Relaxed point defects in SeMg2F2 (I41/amd)

Each is one defect in a periodic cell, named by the atoms that it adds and removes. Nearby atoms may have rearranged, and its site needn't be the most stable one. Unless it was free, the lattice is the bulk crystal's, which may come from another functional.

Se in place of one Mg atom (F36Mg35Se19, charge -2), loosely relaxed in r2SCAN:
90
Lattice="12.2262 0 0 0 12.2262 0 6.1131 6.1131 10.8088" pbc="T T T"
Se 12.229 3.948 0.137
Se 4.031 8.116 0.119
Se 8.197 8.114 0.119
Mg 6.117 4.15 1.391
Mg 6.114 12.205 1.405
Mg 2.07 4.071 1.527
Mg 10.162 4.07 1.528
Mg 2.002 8.133 1.523
Mg 10.228 8.132 1.523
Mg 6.116 8.174 1.509
Mg 2.05 12.218 1.451
Mg 10.176 12.217 1.451
F 6.118 2.028 1.816
F 2.058 2.013 1.945
F 10.174 2.013 1.946
F 2.002 10.165 1.944
F 10.23 10.164 1.943
F 1.997 6.11 2.009
F 10.24 6.108 2.01
F 6.118 6.161 1.959
F 6.118 10.194 1.98
F 6.111 4.108 3.345
F 2.157 12.197 3.396
F 6.111 12.248 3.368
F 10.06 12.195 3.395
F 2.048 4.085 3.471
F 10.17 4.084 3.473
F 2.136 8.159 3.474
F 6.113 8.193 3.49
F 10.083 8.158 3.474
Mg 6.111 14.301 3.757
Mg 6.113 6.125 3.906
Mg 6.113 10.243 3.946
Mg 10.029 10.235 3.885
Mg 14.419 10.236 3.886
Mg 10.249 14.253 3.917
Mg 14.199 14.254 3.917
Mg 10.196 6.107 3.969
Mg 14.256 6.108 3.969
Se 12.223 9.929 5.06
Se 4.114 14.334 5.222
Se 8.109 14.333 5.223
Se 4.099 6.167 5.434
Se 8.128 6.165 5.435
Se 12.223 14.037 5.371
Se 12.227 6.107 5.482
Se 4.105 10.339 5.521
Se 8.12 10.339 5.522
Mg 12.227 3.88 6.774
Mg 4.062 4.042 6.831
Mg 8.165 4.041 6.831
Mg 4.067 8.222 6.935
Mg 8.16 8.222 6.936
Mg 12.226 8.206 7.009
Mg 4.155 12.502 6.992
Mg 8.074 12.501 6.992
Se 12.224 10.847 7.281
F 6.112 16.301 7.316
F 10.172 16.289 7.293
F 14.282 16.291 7.292
F 10.166 8.108 7.392
F 14.287 8.11 7.39
F 6.114 8.227 7.395
F 6.114 12.735 7.456
F 9.661 13.255 7.767
F 14.793 13.256 7.767
F 7.98 11.701 8.782
F 16.473 11.702 8.783
F 8.14 16.142 8.793
F 12.227 16.056 8.764
F 16.312 16.142 8.794
F 12.227 7.893 8.948
F 8.137 8.099 8.891
F 16.315 8.097 8.89
Mg 10.323 12.267 9.239
Mg 14.131 12.267 9.239
Mg 10.196 16.096 9.239
Mg 14.256 16.095 9.239
Mg 14.247 8.107 9.349
Mg 6.114 12.008 9.337
Mg 6.113 16.168 9.27
Mg 6.113 8.11 9.356
Mg 10.206 8.108 9.351
F 12.228 12.403 9.382
Se 10.172 18.208 10.733
Se 14.28 18.206 10.732
Se 10.16 10.188 10.79
Se 14.3 10.188 10.788
Se 6.114 14.134 10.784
Se 6.112 18.234 10.766

Se in place of one Mg atom (F36Mg35Se19, charge -4), relaxed in r2SCAN:
90
Lattice="12.2262 0 0 0 12.2262 0 6.1131 6.1131 10.8088" pbc="T T T"
Se 4.032 4.318 0.161
Se 3.952 8.184 0.224
Se 12.269 3.962 0.299
Mg 6.081 12.266 1.34
Mg 10.181 12.241 1.416
Mg 2.105 12.308 1.442
Mg 10.104 4.142 1.508
Mg 6.138 4.153 1.455
Mg 10.136 8.134 1.523
Mg 6.141 8.153 1.467
Mg 2.084 4.136 1.694
Mg 1.898 8.179 1.674
F 6.125 2.09 1.846
F 10.124 2.045 1.915
F 6.182 10.222 1.884
F 10.025 10.188 1.863
F 2.127 10.267 1.894
F 2.114 2.079 2.045
F 10.269 6.12 2.033
F 6.216 6.157 2.026
F 1.782 6.127 2.156
F 6.052 12.262 3.304
F 6.027 4.105 3.415
F 9.575 8.084 3.396
F 10.197 12.21 3.362
F 2.096 12.255 3.414
F 10.156 4.091 3.458
F 2.659 8.073 3.457
F 6.155 8.206 3.46
F 2.163 4.098 3.627
Mg 6.153 10.236 3.837
Mg 10.067 10.252 3.843
Mg 14.379 10.312 3.844
Mg 6.028 14.3 3.788
Mg 10.296 14.291 3.871
Mg 6.113 6.146 3.972
Mg 10.177 6.169 4.008
Mg 14.234 14.28 4.01
Mg 14.293 6.205 4.089
Se 12.244 9.179 4.199
Se 8.121 14.298 5.105
Se 4.141 10.285 5.34
Se 12.214 14.008 5.412
Se 4.114 14.179 5.394
Se 8.112 6.015 5.528
Se 8.112 10.347 5.456
Se 12.23 5.985 5.574
Se 4.135 6.095 5.588
Mg 12.186 8.37 6.753
Mg 4.102 3.942 6.943
Mg 8.164 8.195 6.882
Mg 4.11 8.289 6.903
Mg 8.083 12.504 6.921
Mg 12.214 16.024 6.928
Mg 8.233 16.056 6.945
Mg 4.402 12.167 7.035
F 10.12 8.004 7.253
F 6.119 8.212 7.35
F 14.324 8.353 7.265
F 6.151 16.089 7.398
F 14.3 16.096 7.409
F 10.2 16.202 7.408
F 6.228 12.883 7.549
Se 11.566 10.727 7.66
F 14.98 12.466 7.893
F 9.253 13.673 7.899
F 5.034 10.914 8.378
F 12.299 7.912 8.748
F 8.149 11.604 8.684
F 8.141 8.426 8.819
F 16.305 8.156 8.858
Mg 13.411 12.179 8.892
F 11.966 13.414 8.851
F 8.155 16.272 8.9
F 12.235 16.271 8.898
F 16.34 16.263 8.897
Mg 10.38 8.618 9.129
Mg 10.248 12.494 9.108
Mg 14.218 8.219 9.227
Mg 6.123 8.297 9.314
Mg 6.364 11.915 9.37
Mg 6.152 16.203 9.354
Mg 10.206 16.24 9.387
Mg 14.242 16.174 9.364
Se 10.172 6.298 10.635
Se 6.145 6.129 10.748
Se 14.281 6.126 10.71
Se 14.246 10.309 10.705
Se 14.277 14.096 10.778
Se 18.31 14.098 10.771

Se in place of one Mg atom (F36Mg35Se19, charge +1, atomic moments summing to 0.7 μB), loosely relaxed in r2SCAN:
90
Lattice="12.2262 0 0 0 12.2262 0 6.1131 6.1131 10.8088" pbc="T T T"
Se 8.151 8.15 0.047
Se 12.228 8.2 0.05
Se 12.229 4.027 0.051
Se 4.078 4.07 0.054
Se 8.151 4.069 0.054
Se 4.076 8.148 0.053
Mg 2.065 12.225 1.378
Mg 10.162 12.225 1.38
Mg 2.041 4.093 1.481
Mg 6.115 4.079 1.515
Mg 10.189 4.092 1.48
Mg 2.04 8.132 1.48
Mg 6.115 8.145 1.512
Mg 10.187 8.131 1.479
Mg 6.115 12.226 1.479
F 2.1 2.022 1.877
F 10.132 2.022 1.878
F 2.098 10.203 1.877
F 10.131 10.202 1.877
F 6.118 2.03 1.974
F 2.026 6.112 2.001
F 6.117 6.113 1.993
F 10.208 6.112 2.001
F 6.117 10.195 1.974
F 2.114 12.226 3.375
F 6.109 12.226 3.447
F 10.103 12.225 3.376
F 2.024 4.022 3.459
F 10.193 4.021 3.459
F 6.11 4.068 3.48
F 2.024 8.204 3.458
F 6.109 8.158 3.479
F 10.192 8.203 3.457
Mg 2.255 10.219 3.784
Mg 9.964 10.218 3.783
Mg 2.256 14.232 3.785
Mg 9.964 14.231 3.784
Mg 6.111 6.113 3.938
Mg 10.17 6.112 3.934
Mg 14.281 6.113 3.933
Mg 6.11 10.194 3.925
Mg 6.111 14.258 3.925
Se 12.222 10.242 5.115
Se 12.224 14.21 5.113
Se 4.06 6.117 5.429
Se 8.161 6.115 5.426
Se 12.226 6.116 5.425
Se 4.091 10.23 5.445
Se 8.127 10.228 5.444
Se 4.094 14.224 5.445
Se 8.127 14.222 5.446
Se 12.233 12.227 6.364
Mg 4.08 4.06 6.884
Mg 8.144 4.059 6.885
Mg 4.081 8.171 6.888
Mg 8.144 8.169 6.888
Mg 12.226 4.088 6.969
Mg 12.226 8.142 6.971
Mg 4.162 12.227 7.049
Mg 8.068 12.224 7.049
F 10.238 8.24 7.344
F 14.215 8.241 7.344
F 10.237 16.217 7.342
F 14.215 16.217 7.341
F 6.112 8.163 7.353
F 6.114 12.229 7.449
F 6.112 16.297 7.35
F 9.946 12.229 7.496
F 14.511 12.231 7.498
F 8.167 8.161 8.832
F 16.284 8.162 8.833
F 8.167 16.281 8.83
F 16.283 16.281 8.83
F 12.227 8.193 8.889
F 12.226 16.253 8.888
F 8.059 12.22 9.021
F 16.396 12.218 9.022
F 12.228 12.218 9.064
Mg 6.112 8.162 9.308
Mg 10.177 8.196 9.335
Mg 14.275 8.196 9.336
Mg 10.177 16.247 9.333
Mg 14.275 16.249 9.332
Mg 6.112 16.287 9.305
Mg 10.277 12.222 9.381
Mg 14.179 12.221 9.381
Mg 6.114 12.226 9.455
Se 10.225 6.107 10.744
Se 14.232 6.108 10.744
Se 6.112 6.11 10.765

Se in place of one Mg atom (F36Mg35Se19, charge -1, atomic moments summing to 0.6 μB), relaxed in r2SCAN:
90
Lattice="12.2262 0 0 0 12.2262 0 6.1131 6.1131 10.8088" pbc="T T T"
Se 12.23 3.91 0.137
Se 4.057 8.144 0.166
Se 8.17 8.145 0.17
Mg 6.117 4.141 1.429
Mg 2.054 12.18 1.43
Mg 6.117 12.215 1.429
Mg 10.175 12.179 1.433
Mg 2.075 4.031 1.512
Mg 10.158 4.03 1.512
Mg 1.995 8.085 1.512
Mg 10.232 8.084 1.514
Mg 6.113 8.185 1.578
F 6.119 2.044 1.846
F 2.081 1.973 1.939
F 10.153 1.972 1.941
F 2.03 10.137 1.918
F 10.203 10.135 1.92
F 2.013 6.063 2.003
F 10.224 6.062 2.003
F 6.119 6.165 1.998
F 6.118 10.207 2.013
F 6.111 4.107 3.382
F 2.076 12.157 3.396
F 10.139 12.156 3.397
F 6.11 12.263 3.391
F 2.02 4.024 3.466
F 10.199 4.023 3.466
F 2.106 8.119 3.465
F 10.115 8.119 3.466
F 6.107 8.202 3.543
Mg 2.207 10.177 3.85
Mg 10.012 10.176 3.85
Mg 6.113 14.302 3.79
Mg 6.113 6.121 3.946
Mg 10.201 14.19 3.9
Mg 14.247 14.19 3.899
Mg 10.181 6.052 3.954
Mg 14.272 6.053 3.953
Mg 6.109 10.264 3.976
Se 12.222 9.862 5.049
Se 4.112 14.325 5.246
Se 8.11 14.324 5.249
Se 12.229 6.028 5.447
Se 12.226 14.035 5.388
Se 4.079 6.156 5.451
Se 8.146 6.159 5.453
Se 4.076 10.354 5.517
Se 8.141 10.351 5.516
Se 12.226 11.397 6.821
Mg 12.226 3.885 6.866
Mg 4.057 4.035 6.855
Mg 8.168 4.036 6.855
Mg 12.227 8.098 6.945
Mg 4.074 8.235 6.912
Mg 8.154 8.236 6.913
Mg 4.145 12.499 7.025
Mg 8.08 12.496 7.024
F 6.112 16.29 7.329
F 10.195 16.283 7.322
F 14.258 16.282 7.323
F 6.114 8.229 7.382
F 10.212 8.196 7.367
F 14.243 8.195 7.365
F 6.113 12.687 7.46
F 9.667 13.27 7.797
F 14.788 13.277 7.804
F 7.991 11.717 8.818
F 16.46 11.719 8.819
F 8.148 16.145 8.812
F 12.226 16.068 8.823
F 16.303 16.144 8.812
F 8.156 8.095 8.862
F 12.228 8.075 8.889
F 16.298 8.094 8.861
F 12.229 12.454 9.174
Mg 6.113 8.09 9.336
Mg 10.188 8.141 9.339
Mg 14.267 8.139 9.338
Mg 6.113 11.983 9.347
Mg 10.31 12.334 9.312
Mg 14.148 12.335 9.316
Mg 10.184 16.118 9.278
Mg 14.269 16.116 9.278
Mg 6.112 16.159 9.279
Se 10.194 18.249 10.728
Se 14.266 18.247 10.726
Se 10.187 10.215 10.783
Se 14.273 10.214 10.781
Se 6.112 14.116 10.781
Se 6.112 18.224 10.761

Se in place of one Mg atom (F36Mg35Se19, charge -3, atomic moments summing to 0.6 μB), relaxed in r2SCAN:
90
Lattice="12.2262 0 0 0 12.2262 0 6.1131 6.1131 10.8088" pbc="T T T"
Se 4.084 4.261 0.086
Se 4.01 8.222 0.236
Se 12.296 3.986 0.289
Mg 6.157 4.132 1.445
Mg 2.05 12.245 1.445
Mg 6.1 12.239 1.37
Mg 10.212 12.229 1.398
Mg 10.12 4.11 1.485
Mg 10.164 8.11 1.454
Mg 6.181 8.167 1.485
Mg 1.928 8.122 1.558
Mg 2.143 4.065 1.654
F 6.125 2.068 1.839
F 10.164 2.043 1.887
F 1.909 10.179 1.907
F 6.221 10.209 1.912
F 10.187 10.15 1.86
F 2.121 2.036 2.024
F 10.181 6.118 1.989
F 6.22 6.155 1.993
F 1.982 6.099 2.08
F 10.131 12.202 3.329
F 6.046 12.253 3.327
F 5.993 4.104 3.397
F 10.182 4.093 3.434
F 9.98 8.149 3.415
F 2.094 12.198 3.391
F 2.101 8.151 3.495
F 6.184 8.191 3.461
F 2.125 4.069 3.592
Mg 10.078 10.21 3.829
Mg 6 14.29 3.782
Mg 10.285 14.26 3.849
Mg 6.104 6.133 3.939
Mg 6.161 10.235 3.867
Mg 14.279 10.221 3.855
Mg 10.168 6.116 3.957
Mg 14.271 6.125 4.028
Mg 14.222 14.21 3.995
Se 12.17 10.051 5.109
Se 8.106 14.346 5.076
Se 4.104 10.221 5.292
Se 12.196 14.052 5.414
Se 4.094 14.163 5.396
Se 4.104 6.14 5.513
Se 8.118 6.084 5.467
Se 12.211 6.09 5.479
Se 8.127 10.358 5.477
Mg 12.215 3.888 6.841
Mg 8.228 3.904 6.878
Mg 4.101 3.977 6.875
Mg 8.155 8.21 6.902
Mg 4.092 8.287 6.924
Mg 12.182 8.251 6.914
Mg 8.097 12.575 6.895
Mg 4.406 12.115 6.992
F 10.122 7.963 7.339
F 14.289 8.289 7.344
F 6.148 16.166 7.34
F 14.29 16.186 7.336
F 10.199 16.3 7.334
F 6.117 8.187 7.361
F 6.234 12.873 7.529
Se 11.604 10.682 7.892
F 15.017 12.433 7.913
F 9.313 13.739 7.852
F 5.096 10.852 8.311
F 8.215 11.706 8.693
F 8.161 16.233 8.846
F 16.332 16.241 8.836
F 12.232 16.283 8.823
F 12.267 7.831 8.86
F 16.304 8.152 8.88
F 8.136 8.379 8.856
F 11.976 13.418 8.862
Mg 13.487 12.263 8.989
Mg 10.216 12.567 9.119
Mg 14.227 8.19 9.299
Mg 6.098 8.299 9.323
Mg 10.274 8.378 9.263
Mg 6.384 11.892 9.32
Mg 6.147 16.196 9.299
Mg 10.213 16.199 9.303
Mg 14.242 16.198 9.293
Se 6.143 6.112 10.701
Se 14.29 6.081 10.731
Se 10.157 6.166 10.695
Se 14.264 10.31 10.708
Se 6.093 14.077 10.73
Se 14.285 14.155 10.768

Mg in place of one F atom (F35Mg37Se18, charge +1), relaxed in r2SCAN:
90
Lattice="12.2262 0 0 0 12.2262 0 6.1131 6.1131 10.8088" pbc="T T T"
Se 4.056 4.066 0.027
Se 8.169 4.068 0.032
Se 4.077 8.143 0.024
Se 8.151 8.139 0.021
Se 4.09 12.202 0.005
Se 8.137 12.199 0.004
Mg 1.971 4.066 1.537
Mg 10.258 4.065 1.539
Mg 6.115 8.134 1.508
Mg 10.209 8.149 1.491
Mg 2.018 8.15 1.49
Mg 2.025 12.214 1.482
Mg 6.115 12.214 1.508
Mg 10.202 12.213 1.482
Mg 6.113 4.067 1.626
F 2.04 2.047 1.947
F 10.197 2.046 1.947
F 2.035 10.182 1.938
F 10.199 10.18 1.937
F 6.118 2.06 1.975
F 2.04 6.087 1.951
F 6.116 6.076 1.989
F 10.196 6.086 1.952
F 6.117 10.178 1.96
F 2.028 8.139 3.44
F 10.188 8.138 3.44
F 2.035 12.223 3.43
F 10.18 12.221 3.43
F 2.01 4.073 3.469
F 6.109 4.079 3.534
F 10.205 4.071 3.47
F 6.111 8.139 3.458
F 6.111 12.225 3.452
Mg 10.197 6.115 3.92
Mg 14.253 6.116 3.92
Mg 6.111 10.179 3.921
Mg 10.195 10.184 3.895
Mg 14.252 10.186 3.896
Mg 6.115 14.244 3.943
Mg 10.205 14.243 3.918
Mg 14.246 14.244 3.918
Mg 6.112 6.127 3.965
Se 4.059 6.113 5.409
Se 8.163 6.108 5.408
Se 12.225 6.099 5.415
Se 4.06 10.199 5.391
Se 8.163 10.197 5.391
Se 12.221 10.204 5.374
Se 12.225 14.231 5.403
Se 4.072 14.31 5.366
Se 8.156 14.306 5.37
Mg 4.098 8.16 6.849
Mg 8.129 8.156 6.848
Mg 12.227 8.158 6.842
Mg 4.113 12.272 6.818
Mg 8.115 12.269 6.821
Mg 12.225 4.043 6.881
Mg 4.074 4.079 6.896
Mg 8.151 4.077 6.897
Mg 12.228 12.219 6.956
F 6.113 8.166 7.33
F 6.114 12.27 7.298
F 10.104 12.43 7.348
F 14.352 12.435 7.342
F 10.202 8.11 7.407
F 14.253 8.113 7.407
F 6.113 16.312 7.361
F 10.189 16.293 7.358
F 14.263 16.293 7.356
F 8.108 8.144 8.826
F 16.345 8.145 8.826
F 8.072 12.183 8.814
F 16.379 12.179 8.811
F 12.226 16.275 8.849
F 12.227 8.474 8.863
F 8.158 16.282 8.857
F 16.293 16.281 8.856
Mg 6.113 8.136 9.295
Mg 10.011 8.077 9.337
Mg 14.443 8.079 9.338
Mg 12.228 10.41 9.291
Mg 6.112 12.216 9.276
Mg 9.967 12.312 9.28
Mg 14.482 12.309 9.274
Mg 6.112 16.287 9.315
Mg 10.194 16.276 9.306
Mg 14.258 16.273 9.305
Se 6.113 6.111 10.788
Se 6.113 10.179 10.779
Se 6.113 14.237 10.787

Mg in place of one F atom (F35Mg37Se18, charge +3), relaxed in r2SCAN:
90
Lattice="12.2262 0 0 0 12.2262 0 6.1131 6.1131 10.8088" pbc="T T T"
Se 4.115 0.038 0.015
Se 8.11 0.037 0.015
Se 4.123 4.071 0.04
Se 8.102 4.071 0.043
Se 4.097 8.238 0.056
Se 8.128 8.235 0.055
Mg 2.014 12.239 1.431
Mg 10.208 12.239 1.433
Mg 1.959 4.089 1.502
Mg 10.268 4.089 1.504
Mg 1.988 8.191 1.463
Mg 10.236 8.192 1.465
Mg 6.112 8.122 1.568
Mg 6.113 12.217 1.562
Mg 6.112 4.051 1.691
F 2.022 2.082 1.887
F 10.209 2.082 1.889
F 2.05 6.107 1.893
F 10.179 6.108 1.894
F 1.969 10.207 1.89
F 10.26 10.207 1.892
F 6.114 2.055 2.031
F 6.113 6.062 2.017
F 6.115 10.18 1.985
F 2.003 4.077 3.428
F 10.218 4.078 3.43
F 1.975 8.166 3.402
F 10.247 8.166 3.403
F 2.004 12.248 3.393
F 10.216 12.247 3.395
F 6.112 8.128 3.501
F 6.112 12.211 3.527
F 6.11 4.05 3.596
Mg 10.243 10.206 3.838
Mg 14.212 10.206 3.837
Mg 10.208 14.267 3.85
Mg 14.242 14.268 3.849
Mg 10.196 6.136 3.877
Mg 14.253 6.136 3.875
Mg 6.114 10.144 3.93
Mg 6.111 6.116 4
Mg 6.112 14.245 3.995
Se 4.002 10.102 5.338
Se 8.226 10.101 5.339
Se 4.034 6.065 5.382
Se 8.189 6.065 5.383
Se 12.225 6.09 5.357
Se 12.229 10.182 5.414
Se 4.003 14.277 5.396
Se 8.219 14.277 5.396
Se 12.224 14.314 5.386
Mg 4.305 12.169 6.607
Mg 7.924 12.169 6.607
Mg 12.23 12.276 6.724
Mg 4.09 8.083 6.839
Mg 8.137 8.083 6.84
Mg 12.228 8.092 6.833
Mg 4.065 4.075 6.913
Mg 8.16 4.076 6.913
Mg 12.226 4.11 6.905
F 6.114 12.122 7.221
F 6.113 8.114 7.29
F 6.112 16.257 7.346
F 10.214 8.028 7.406
F 14.242 8.029 7.405
F 10.2 16.287 7.358
F 14.253 16.287 7.358
F 10.985 11.855 8.217
F 13.473 11.852 8.218
F 8.13 12.247 8.562
F 16.323 12.246 8.562
F 12.228 8.731 8.744
F 8.106 8.231 8.807
F 16.346 8.231 8.807
F 8.164 16.337 8.865
F 12.227 16.348 8.866
F 16.286 16.335 8.865
Mg 12.228 10.6 9.205
Mg 6.113 12.247 9.184
Mg 9.993 8.11 9.324
Mg 14.46 8.11 9.324
Mg 6.113 8.174 9.252
Mg 6.112 16.334 9.296
Mg 10.195 16.358 9.303
Mg 14.257 16.356 9.303
Mg 9.685 12.322 9.62
Mg 14.771 12.321 9.624
Se 6.11 6.161 10.745
Se 6.112 10.253 10.705
Se 6.111 14.229 10.7

Mg in place of one F atom (F35Mg37Se18, charge +2, atomic moments summing to 0.3 μB), relaxed in r2SCAN:
90
Lattice="12.2262 0 0 0 12.2262 0 6.1131 6.1131 10.8088" pbc="T T T"
Se 4.094 12.202 0.032
Se 8.133 12.199 0.03
Se 4.093 8.19 0.058
Se 8.129 8.184 0.052
Mg 1.967 4.073 1.516
Mg 10.26 4.073 1.516
Mg 2.002 8.169 1.494
Mg 10.218 8.168 1.494
Mg 2.01 12.212 1.477
Mg 6.114 12.218 1.534
Mg 10.216 12.211 1.477
Mg 6.114 4.074 1.631
Mg 6.112 8.151 1.556
F 2.054 2.06 1.921
F 10.177 2.059 1.919
F 2.056 6.092 1.924
F 10.174 6.091 1.924
F 2.007 10.187 1.948
F 10.227 10.186 1.947
F 6.116 2.075 1.983
F 6.116 6.076 1.993
F 6.116 10.186 1.995
F 2.037 4.075 3.441
F 10.18 4.075 3.441
F 2.004 8.145 3.441
F 10.213 8.145 3.441
F 2.006 12.233 3.429
F 10.212 12.232 3.428
F 6.108 4.072 3.539
F 6.11 8.142 3.494
F 6.111 12.238 3.48
Mg 10.183 6.115 3.898
Mg 14.267 6.115 3.899
Mg 10.225 10.191 3.904
Mg 14.226 10.191 3.904
Mg 10.19 14.259 3.888
Mg 14.259 14.26 3.89
Mg 6.113 6.123 3.975
Mg 6.113 10.191 3.952
Mg 6.112 14.249 3.965
Se 4.055 6.101 5.397
Se 8.172 6.097 5.397
Se 12.224 6.069 5.363
Se 4.034 10.189 5.393
Se 8.193 10.186 5.393
Se 4.048 14.295 5.39
Se 8.177 14.296 5.388
Se 12.223 14.298 5.352
Se 12.224 10.184 5.472
Mg 4.105 8.14 6.832
Mg 8.122 8.137 6.833
Mg 12.228 8.065 6.835
Mg 4.134 12.249 6.795
Mg 8.091 12.249 6.794
Mg 12.23 12.304 6.837
Mg 4.072 4.084 6.899
Mg 8.154 4.082 6.9
Mg 12.226 4.064 6.886
F 6.114 8.164 7.303
F 6.113 12.24 7.273
F 10.198 8.059 7.403
F 14.258 8.059 7.402
F 6.113 16.308 7.357
F 10.197 16.309 7.358
F 14.256 16.307 7.357
F 10.297 12.392 7.525
F 14.166 12.394 7.516
F 8.095 8.145 8.813
F 16.358 8.146 8.811
F 12.227 8.414 8.833
F 8.054 12.207 8.768
F 16.399 12.204 8.768
F 8.165 16.289 8.858
F 12.226 16.277 8.854
F 16.287 16.289 8.858
Mg 9.974 8.024 9.324
Mg 14.481 8.024 9.324
Mg 6.113 8.135 9.272
Mg 12.228 10.287 9.259
Mg 6.113 12.227 9.256
Mg 6.113 16.293 9.308
Mg 10.194 16.299 9.304
Mg 14.258 16.296 9.304
Mg 9.843 12.357 9.399
Mg 14.608 12.355 9.394
Se 6.113 6.119 10.774
Se 6.113 10.188 10.753
Se 10.194 10.187 10.767
Se 14.262 10.188 10.766
Se 6.109 14.236 10.772

Mg in place of one Se atom (F36Mg37Se17, charge +2), relaxed in r2SCAN:
90
Lattice="12.2262 0 0 0 12.2262 0 6.1131 6.1131 10.8088" pbc="T T T"
Se 3.954 0.153 0.028
Se 8.275 0.161 0.034
Se 0.007 8.24 0.002
Se 4.037 8.248 0.041
Se 8.196 8.251 0.046
Se 12.233 4.173 0.051
Mg 12.238 1.729 0.742
Mg 1.9 11.884 1.439
Mg 6.116 4.073 1.495
Mg 2.099 4.16 1.512
Mg 10.137 4.168 1.504
Mg 2.016 8.048 1.537
Mg 6.116 8.146 1.474
Mg 10.222 8.058 1.535
Mg 10.333 11.905 1.451
Mg 6.113 12.26 1.453
F 1.599 2.041 1.882
F 6.115 2.046 1.928
F 10.642 2.016 1.882
F 6.116 6.103 1.938
F 6.115 10.221 1.884
F 2.008 6.075 2.001
F 10.231 6.08 2
F 1.921 10.034 1.992
F 10.323 10.047 1.991
F 10.116 3.949 3.415
F 2.117 3.955 3.427
F 6.109 4.039 3.441
F 6.111 8.145 3.422
F 2.036 12.175 3.357
F 6.112 12.222 3.408
F 10.186 12.175 3.371
F 2.017 8.05 3.504
F 10.21 8.057 3.5
Mg 6.113 10.198 3.841
Mg 6.111 6.096 3.898
Mg 6.11 14.24 3.906
Mg 10.212 14.17 3.911
Mg 14.248 14.167 3.906
Mg 10.189 6.041 3.976
Mg 14.267 6.035 3.98
Mg 10.229 10.079 3.952
Mg 14.226 10.072 3.952
Se 4.072 10.097 5.321
Se 8.155 10.1 5.319
Se 4.093 5.929 5.398
Se 8.135 5.929 5.39
Se 12.224 5.939 5.436
Se 4.08 14.139 5.429
Se 8.15 14.142 5.423
Se 12.228 14.149 5.432
Se 12.226 10.08 5.465
Mg 8.2 8.017 6.748
Mg 4.027 8.019 6.75
Mg 8.385 12.069 6.827
Mg 16.071 12.066 6.833
Mg 12.226 7.99 6.885
Mg 12.229 12.124 6.94
Mg 4.084 3.943 6.961
Mg 8.148 3.945 6.958
F 6.116 8.059 7.039
Mg 12.229 16.159 6.97
F 10.17 7.948 7.356
F 14.283 7.949 7.359
F 10.253 12.038 7.428
F 14.204 12.038 7.432
F 6.116 16.117 7.431
F 10.163 16.124 7.461
F 14.296 16.123 7.463
F 6.114 11.14 7.738
Mg 6.116 9.317 8.466
F 8.044 8.653 8.611
F 16.417 8.656 8.61
F 8.092 12.442 8.726
F 16.365 12.444 8.73
F 12.225 8.261 8.83
F 12.228 12.4 8.899
F 12.229 16.463 8.914
F 8.092 16.554 8.919
F 16.366 16.556 8.923
Mg 10.178 8.282 9.266
Mg 14.267 8.282 9.268
Mg 6.116 12.371 9.262
Mg 10.219 12.354 9.362
Mg 14.236 12.358 9.365
Mg 6.116 16.443 9.358
Mg 10.194 16.422 9.381
Mg 14.265 16.423 9.384
Se 10.187 10.266 10.797
Se 14.271 10.264 10.795

Mg in place of one Se atom (F36Mg37Se17, charge +4), loosely relaxed in r2SCAN:
90
Lattice="12.2262 0 0 0 12.2262 0 6.1131 6.1131 10.8088" pbc="T T T"
Se 8.134 4.118 0.081
Se 12.244 4.077 0.086
Se 8.136 8.106 0.08
Se 12.245 8.143 0.088
Mg 2.107 4.113 1.518
Mg 6.037 4.101 1.521
Mg 10.182 4.078 1.522
Mg 2.109 8.114 1.516
Mg 6.038 8.126 1.52
Mg 10.182 8.151 1.521
Mg 6.066 12.227 1.525
Mg 2.388 12.226 1.749
Mg 9.885 12.228 1.737
F 6.123 2.019 1.928
F 6.121 10.207 1.927
F 2.017 1.942 1.985
F 10.214 1.937 1.951
F 2.15 6.113 1.999
F 5.977 6.113 1.974
F 10.175 6.114 1.955
F 2.02 10.284 1.985
F 10.214 10.292 1.951
F 6.043 12.227 3.44
F 10.303 4.05 3.453
F 2.138 4.072 3.464
F 5.992 4.077 3.469
F 5.991 8.15 3.468
F 2.141 8.154 3.464
F 10.305 8.18 3.452
F 2.095 12.226 3.61
F 10.344 12.228 3.566
Mg 6.061 6.114 3.927
Mg 10.216 6.115 3.896
Mg 6.102 10.193 3.907
Mg 6.1 14.262 3.908
Mg 14.378 6.114 3.963
Mg 14.278 10.144 3.971
Mg 10.304 10.181 3.956
Mg 10.302 14.275 3.956
Mg 14.276 14.308 3.972
Se 8.131 6.117 5.35
Se 8.194 10.252 5.278
Se 8.195 14.204 5.278
Se 12.29 6.114 5.389
Se 4.075 10.235 5.408
Se 4.073 14.219 5.409
Se 12.302 10.202 5.479
Se 12.298 14.254 5.478
Se 4.13 6.114 5.655
Mg 8.097 4.015 6.721
Mg 11.795 4.081 6.695
Mg 11.79 8.148 6.692
Mg 8.092 8.218 6.726
Mg 4.337 3.913 6.9
Mg 4.339 8.317 6.901
Mg 4.075 12.226 6.933
Mg 8.158 12.227 6.867
Mg 12.229 12.227 6.967
F 9.977 8.212 7.304
F 6.238 8.699 7.328
F 6.241 15.769 7.316
F 9.98 16.25 7.3
F 6.115 12.228 7.364
F 10.201 12.231 7.371
F 14.278 12.231 7.405
F 14.781 7.846 7.926
F 14.767 16.616 7.923
Mg 15.642 6.113 8.467
F 12.05 8.116 8.633
F 12.048 16.331 8.637
F 8.104 7.855 8.813
F 8.139 12.224 8.848
F 8.103 16.589 8.811
F 17.018 7.425 8.856
F 12.234 12.223 8.913
F 16.325 12.222 8.905
F 17.005 17.011 8.851
Mg 6.357 8.422 9.232
Mg 6.354 16.026 9.224
Mg 10.048 8.128 9.271
Mg 6.133 12.225 9.312
Mg 10.175 12.224 9.319
Mg 14.27 12.225 9.34
Mg 10.046 16.318 9.269
Mg 13.726 8.303 9.494
Mg 13.726 16.147 9.496
Se 14.264 6.112 10.726
Se 10.201 6.109 10.765
Se 10.171 10.134 10.752
Se 10.176 14.311 10.75
